Relaxed surfaces of Zr2NbC3 (Pnma)

Miller indices refer to the conventional cell with roughly a = 6.6 Å, b = 4.6 Å, c = 9.8 Å. A slab's termination, or an adsorbate's site, needn't be the most stable one. Unless it was free, the lattice is the bulk crystal's, which may come from another functional.

A (102) slab (36 C, 12 Nb and 24 Zr atoms), relaxed in r2SCAN:
72
Lattice="4.632 0 0 0 16.3585 0 0 0 26.5446" pbc="T T F"
C 1.158 4.541 7.517
Zr 3.474 4.554 7.521
C 3.474 2.437 7.918
Zr 1.158 2.386 7.967
C 1.158 0.03 8.17
Zr 3.474 0.085 8.243
C 3.474 14.189 8.557
Nb 1.158 14.213 8.731
C 1.158 11.924 8.858
Zr 3.474 11.929 8.947
C 3.474 9.602 9.246
Nb 1.158 9.663 9.41
C 1.158 7.51 9.54
C 3.474 5.107 9.681
Zr 1.158 5.16 9.676
Nb 3.474 7.514 9.704
C 1.158 2.792 10.166
Nb 3.474 2.783 10.173
C 3.474 0.522 10.431
Zr 1.158 0.501 10.51
C 1.158 14.537 10.782
Zr 3.474 14.557 10.862
Zr 1.158 12.28 11.217
C 3.474 12.267 11.159
C 1.158 9.971 11.441
Zr 3.474 10.009 11.567
C 3.474 7.688 11.755
Zr 1.158 7.647 11.888
C 1.158 5.36 12.097
Zr 3.474 5.38 12.087
Nb 1.158 3.138 12.376
C 3.474 3.114 12.362
C 1.158 0.824 12.737
Zr 3.474 0.827 12.748
C 3.474 14.841 13.105
Nb 1.158 14.879 13.092
C 1.158 12.64 13.439
Nb 3.474 12.602 13.453
Zr 1.158 10.296 13.797
C 3.474 10.298 13.808
C 1.158 8.008 14.183
Nb 3.474 7.984 14.169
C 3.474 5.763 14.447
Zr 1.158 5.742 14.458
Zr 3.474 3.476 14.656
C 1.158 3.435 14.789
Zr 1.158 1.114 14.977
C 3.474 1.151 15.103
Zr 3.474 15.201 15.328
C 1.158 15.214 15.386
Zr 1.158 12.924 15.683
C 3.474 12.944 15.763
Zr 3.474 10.622 16.034
C 1.158 10.6 16.114
Nb 1.158 8.339 16.372
C 3.474 8.33 16.379
Nb 1.158 3.609 16.84
C 1.158 6.016 16.864
Zr 3.474 5.962 16.869
C 3.474 3.612 17.004
Nb 3.474 1.459 17.135
C 1.158 1.52 17.299
Zr 1.158 15.552 17.597
C 3.474 15.557 17.687
Nb 3.474 13.268 17.814
C 1.158 13.292 17.987
Zr 1.158 11.037 18.302
C 3.474 11.093 18.374
C 1.158 8.686 18.627
Zr 3.474 8.737 18.577
Zr 1.158 6.569 19.023
C 3.474 6.581 19.028

A (101) slab (24 C, 8 Nb and 16 Zr atoms), relaxed in r2SCAN:
48
Lattice="4.632 0 0 0 11.7949 0 0 0 25.4139" pbc="T T F"
Zr 1.158 9.497 7.531
C 3.474 9.448 7.597
C 1.158 11.576 7.971
Zr 3.474 11.653 8.054
C 3.474 2.154 8.402
Zr 1.158 2.102 8.499
C 1.158 4.288 8.974
Nb 3.474 4.27 9.098
Zr 1.158 6.482 9.35
C 3.474 6.493 9.278
Nb 3.474 8.785 9.572
C 1.158 8.862 9.622
Nb 1.158 11.129 10.245
C 3.474 11.105 10.173
C 1.158 1.602 10.66
Zr 3.474 1.569 10.752
C 3.474 3.852 11.116
Nb 1.158 3.827 11.19
C 1.158 6.084 11.516
Zr 3.474 6.135 11.603
Zr 1.158 8.393 11.964
C 3.474 8.381 11.982
Zr 3.474 10.643 12.435
C 1.158 10.656 12.404
C 3.474 1.139 13.01
Zr 1.158 1.152 12.979
C 1.158 3.414 13.432
Zr 3.474 3.402 13.45
Zr 1.158 5.66 13.811
C 3.474 5.711 13.898
Nb 3.474 7.968 14.224
C 1.158 7.943 14.298
Zr 1.158 10.226 14.662
C 3.474 10.193 14.754
C 1.158 0.69 15.241
Nb 3.474 0.666 15.169
C 3.474 2.933 15.792
Nb 1.158 3.009 15.842
C 1.158 5.301 16.136
Zr 3.474 5.313 16.064
Nb 1.158 7.525 16.316
C 3.474 7.507 16.44
Zr 3.474 9.693 16.915
C 1.158 9.641 17.012
Zr 1.158 0.141 17.36
C 3.474 0.219 17.443
C 1.158 2.347 17.817
Zr 3.474 2.298 17.882

A (103) slab (48 C, 16 Nb and 32 Zr atoms), relaxed in r2SCAN with the first 42 atoms held:
96
Lattice="4.632 0 0 0 21.9484 0 0 0 28.1808" pbc="T T F"
Zr 1.158 6.939 11.903
C 3.474 6.948 11.897
C 3.474 14.223 11.909
Nb 1.158 14.263 11.895
Zr 1.158 21.593 11.905
C 3.474 21.631 11.892
C 1.158 4.705 12.638
Zr 3.474 4.743 12.625
C 1.158 12.113 12.621
Nb 3.474 12.072 12.634
C 1.158 19.388 12.633
Zr 3.474 19.396 12.626
C 3.474 2.542 13.323
Nb 1.158 2.556 13.363
Zr 1.158 9.873 13.352
C 3.474 9.873 13.362
Zr 1.158 17.203 13.368
C 3.474 17.216 13.406
C 1.158 14.974 14.05
C 1.158 0.368 14.093
Zr 3.474 0.368 14.104
C 1.158 7.699 14.133
Nb 3.474 7.685 14.093
Zr 3.474 14.986 14.088
Zr 1.158 5.498 14.831
C 3.474 5.536 14.818
Zr 1.158 12.793 14.829
C 3.474 12.801 14.823
Nb 1.158 20.117 14.821
C 3.474 20.077 14.835
C 1.158 17.966 15.547
C 1.158 3.293 15.559
Zr 3.474 3.302 15.552
C 1.158 10.559 15.564
Zr 3.474 10.597 15.551
Nb 3.474 17.926 15.56
C 3.474 8.396 16.248
Zr 1.158 1.109 16.294
C 3.474 1.121 16.332
Nb 1.158 8.409 16.289
Zr 1.158 15.727 16.278
C 3.474 15.727 16.288
Zr 1.158 19.908 7.637
C 3.474 19.861 7.657
C 1.158 17.894 8.318
Nb 3.474 17.909 8.462
C 3.474 15.748 8.937
C 3.474 8.097 8.963
Zr 1.158 15.756 9.036
Nb 1.158 8.087 9.116
C 1.158 20.692 9.625
C 1.158 6.192 9.716
Zr 3.474 20.753 9.698
C 1.158 13.54 9.759
Zr 3.474 13.578 9.792
Nb 3.474 6.207 9.926
C 3.474 3.954 10.419
C 3.474 18.641 10.413
Zr 1.158 3.985 10.504
Zr 1.158 11.442 10.497
C 3.474 11.42 10.503
Nb 1.158 18.625 10.52
C 1.158 9.082 10.939
Zr 3.474 9.197 11.043
C 1.158 16.436 11.139
C 1.158 1.871 11.244
Zr 3.474 16.439 11.239
Nb 3.474 1.927 11.358
Nb 3.474 13.546 16.947
C 1.158 20.766 16.918
Zr 3.474 20.788 16.93
C 1.158 6.233 17.049
Zr 3.474 6.202 16.983
C 1.158 13.547 17.04
Nb 1.158 4.055 17.651
Zr 1.158 18.627 17.656
C 3.474 18.642 17.682
C 3.474 4.023 17.777
Zr 1.158 11.296 17.833
C 3.474 11.385 17.894
Nb 3.474 2.057 18.412
C 1.158 9.064 18.393
Zr 3.474 9.059 18.388
Zr 3.474 16.437 18.419
C 1.158 1.953 18.473
C 1.158 16.449 18.517
Nb 1.158 14.257 18.981
Zr 1.158 6.918 19.14
C 3.474 14.282 19.111
C 3.474 6.962 19.236
C 1.158 4.704 19.94
Zr 3.474 4.775 19.899
Zr 3.474 12.325 19.886
C 1.158 12.407 19.907
C 3.474 2.574 20.416
Zr 1.158 2.605 20.475
